Relaxed crystal structures

Nd4HgTe3 (Cmmm), relaxed in r2SCAN+rVV10:
{"group": "Cmmm", "cell": {"a": 9.151, "b": 12.656, "c": 4.366}, "sites": [["Nd", "4g", 0.2607, 0, 0], ["Nd", "4j", 0, 0.2557, 0.5], ["Hg", "2c", 0.5, 0, 0.5], ["Te", "2d", 0, 0, 0.5], ["Te", "4e", 0.25, 0.25, 0]]}

Tb4GeTe3 (Cmmm), relaxed in r2SCAN+rVV10:
{"group": "Cmmm", "cell": {"a": 8.678, "b": 12.211, "c": 4.282}, "sites": [["Tb", "4g", 0.2756, 0, 0], ["Tb", "4j", 0, 0.2662, 0.5], ["Ge", "2c", 0.5, 0, 0.5], ["Te", "2d", 0, 0, 0.5], ["Te", "4e", 0.25, 0.25, 0]]}

Er4GaTe3 (Cmmm), relaxed in r2SCAN+rVV10:
{"group": "Cmmm", "cell": {"a": 8.617, "b": 12.086, "c": 4.23}, "sites": [["Er", "4g", 0.2763, 0, 0], ["Er", "4j", 0, 0.268, 0.5], ["Ga", "2c", 0.5, 0, 0.5], ["Te", "2d", 0, 0, 0.5], ["Te", "4e", 0.25, 0.25, 0]]}

Er4SiTe3 (Cmmm), relaxed in r2SCAN+rVV10:
{"group": "Cmmm", "cell": {"a": 8.588, "b": 12.037, "c": 4.208}, "sites": [["Er", "4g", 0.2797, 0, 0], ["Er", "4j", 0, 0.2688, 0.5], ["Si", "2c", 0.5, 0, 0.5], ["Te", "2d", 0, 0, 0.5], ["Te", "4e", 0.25, 0.25, 0]]}

Y4SnTe3 (Cmmm), relaxed in r2SCAN+rVV10:
{"group": "Cmmm", "cell": {"a": 8.737, "b": 12.34, "c": 4.369}, "sites": [["Y", "4g", 0.2615, 0, 0], ["Y", "4j", 0, 0.2569, 0.5], ["Sn", "2c", 0.5, 0, 0.5], ["Te", "2d", 0, 0, 0.5], ["Te", "4e", 0.25, 0.25, 0]]}

Y4SnTe3 (Cmmm), relaxed in LDA:
{"group": "Cmmm", "cell": {"a": 8.562, "b": 12.085, "c": 4.277}, "sites": [["Y", "4g", 0.2589, 0, 0], ["Y", "4j", 0, 0.2553, 0.5], ["Sn", "2c", 0.5, 0, 0.5], ["Te", "2d", 0, 0, 0.5], ["Te", "4e", 0.25, 0.25, 0]]}
